Relaxed surfaces of Mo5Si3 (I4/mcm)

Miller indices refer to the conventional cell with roughly a = 9.6 Å, c = 4.9 Å. A slab's termination, or an adsorbate's site, needn't be the most stable one. Unless it was free, the lattice is the bulk crystal's, which may come from another functional.

A (001) slab (30 Mo and 18 Si atoms), relaxed in RPBE with the first 20 atoms held:
48
Lattice="9.7267 0 0 0 9.7267 0 0 0 20.7547" pbc="T T F"
Si 0 0 6.085
Si 4.863 4.863 6.085
Mo 4.863 0 6.175
Mo 0 4.863 6.175
Si 3.168 1.696 7.246
Si 8.031 3.168 7.246
Si 1.696 6.559 7.246
Si 6.559 8.031 7.246
Mo 7.531 0.652 7.318
Mo 0.652 2.195 7.318
Mo 5.515 2.668 7.318
Mo 2.668 4.211 7.318
Mo 7.059 5.515 7.318
Mo 4.211 7.059 7.318
Mo 9.075 7.531 7.318
Mo 2.195 9.075 7.318
Si 0 0 8.51
Mo 4.863 0 8.51
Mo 0 4.863 8.51
Si 4.863 4.863 8.51
Mo 2.215 0.74 9.722
Si 6.467 1.603 9.696
Mo 8.986 2.215 9.722
Mo 4.123 2.648 9.722
Si 1.603 3.26 9.696
Mo 7.079 4.123 9.722
Mo 2.648 5.604 9.722
Si 8.124 6.467 9.696
Mo 5.604 7.079 9.722
Mo 0.74 7.511 9.722
Si 3.26 8.124 9.696
Mo 7.511 8.986 9.722
Si 0 0 11.076
Si 4.863 4.863 11.076
Mo 4.863 0 11.289
Mo 0 4.863 11.289
Mo 7.498 0.712 11.961
Mo 0.712 2.229 11.961
Mo 5.575 2.634 11.961
Mo 2.634 4.151 11.961
Mo 7.093 5.575 11.961
Mo 4.151 7.093 11.961
Mo 9.015 7.498 11.961
Mo 2.229 9.015 11.961
Si 3.218 1.646 12.292
Si 8.081 3.218 12.292
Si 1.646 6.509 12.292
Si 6.509 8.081 12.292

A (001) slab with N added as an adsorbate (30 Mo, 1 N and 18 Si atoms), relaxed in RPBE with the first 28 atoms held:
49
Lattice="9.7267 0 0 0 9.7267 0 0 0 20.7547" pbc="T T F"
Si 3.222 1.641 5.956
Si 8.085 3.222 5.956
Si 1.641 6.505 5.956
Si 6.505 8.085 5.956
Mo 7.501 0.717 6.262
Mo 0.717 2.225 6.262
Mo 5.58 2.638 6.262
Mo 2.638 4.147 6.262
Mo 7.089 5.58 6.262
Mo 4.147 7.089 6.262
Mo 9.01 7.501 6.262
Mo 2.225 9.01 6.262
Mo 4.863 0 6.968
Mo 0 4.863 6.968
Si 0 0 7.15
Si 4.863 4.863 7.15
Mo 2.181 0.748 8.51
Si 6.489 1.626 8.51
Mo 8.978 2.181 8.51
Mo 4.115 2.682 8.51
Si 1.626 3.238 8.51
Mo 7.044 4.115 8.51
Mo 2.682 5.612 8.51
Si 8.101 6.489 8.51
Mo 5.612 7.044 8.51
Mo 0.748 7.546 8.51
Si 3.238 8.101 8.51
Mo 7.546 8.978 8.51
Si 0.008 0.001 9.712
Mo 4.823 0.016 9.674
Mo -0.001 4.879 9.655
Si 4.862 4.863 9.712
Mo 7.546 0.676 10.902
Mo 0.664 2.18 10.885
Mo 5.54 2.688 10.903
Mo 2.691 4.232 10.909
Mo 4.237 7.065 10.945
Si 6.54 8.097 10.865
Si 3.185 1.739 10.991
Si 8.069 3.177 10.958
Mo 7.054 5.538 11.023
Si 1.712 6.561 10.97
Mo 9.066 7.551 11.036
Mo 2.2 9.115 10.96
Mo 4.661 9.535 12.048
Mo 0.053 4.838 12.084
Si 0 0.037 12.161
Si 4.858 4.855 12.16
N 8.43 6.17 12.35

A (001) slab (30 Mo and 18 Si atoms), relaxed in RPBE with the first 28 atoms held:
48
Lattice="9.7267 0 0 0 9.7267 0 0 0 20.7547" pbc="T T F"
Si 3.222 1.641 5.956
Si 8.085 3.222 5.956
Si 1.641 6.505 5.956
Si 6.505 8.085 5.956
Mo 7.501 0.717 6.262
Mo 0.717 2.225 6.262
Mo 5.58 2.638 6.262
Mo 2.638 4.147 6.262
Mo 7.089 5.58 6.262
Mo 4.147 7.089 6.262
Mo 9.01 7.501 6.262
Mo 2.225 9.01 6.262
Mo 4.863 0 6.968
Mo 0 4.863 6.968
Si 0 0 7.15
Si 4.863 4.863 7.15
Mo 2.181 0.748 8.51
Si 6.489 1.626 8.51
Mo 8.978 2.181 8.51
Mo 4.115 2.682 8.51
Si 1.626 3.238 8.51
Mo 7.044 4.115 8.51
Mo 2.682 5.612 8.51
Si 8.101 6.489 8.51
Mo 5.612 7.044 8.51
Mo 0.748 7.546 8.51
Si 3.238 8.101 8.51
Mo 7.546 8.978 8.51
Si 0 0 9.712
Mo 4.863 0 9.672
Mo 0.001 4.863 9.673
Si 4.863 4.863 9.712
Mo 7.53 0.649 10.92
Mo 0.649 2.198 10.923
Mo 5.512 2.666 10.922
Mo 2.667 4.215 10.924
Mo 7.061 5.512 10.921
Mo 4.215 7.059 10.922
Mo 9.079 7.53 10.922
Mo 2.197 9.079 10.924
Si 3.168 1.696 10.993
Si 8.03 3.168 10.988
Si 1.697 6.561 10.988
Si 6.561 8.029 10.984
Mo 0.008 4.857 12.029
Mo 4.865 9.722 12.028
Si 0 0 12.148
Si 4.865 4.864 12.148

A (101) slab with N added as an adsorbate (20 Mo, 1 N and 12 Si atoms), relaxed in RPBE with the first 17 atoms held:
33
Lattice="7.3079 0 0 0.8348 7.26 0 0 0 22.7111" pbc="T T F"
Mo 1.381 4.261 6.381
Si 5.643 0.681 6.59
Si 2.039 1.789 6.587
Mo 6.253 5.4 6.738
Mo 4.364 2.942 6.907
Si 3.595 5.394 7.02
Mo 1.48 6.881 7.125
Mo 7.009 2.64 7.573
Mo 3.546 0.313 8.148
Si 0.567 4.887 8.725
Mo 2.627 3.38 8.848
Mo 5.311 4.768 8.943
Si 1.263 1.152 9.005
Mo 6.162 0.015 9.17
Si 4.885 2.182 9.415
Mo 2.643 5.926 9.787
Mo 7.169 2.822 10.424
Si 4.926 6.594 10.778
Mo 2.786 1.49 11.047
Si 0.427 0.348 11.209
Mo 4.484 3.999 11.266
Mo 7.186 5.377 11.313
Si 1.922 3.851 11.556
Mo 5.457 1.185 12.006
Mo 2.752 6.087 12.632
Si 6.232 3.326 13.133
Mo 1.066 1.834 13.255
Mo 5.54 5.756 13.265
Si 3.426 0.681 13.497
Mo 3.573 3.211 13.518
Si 7.771 7.018 13.614
Mo 1.02 4.564 13.927
N 1.854 3.021 14.656
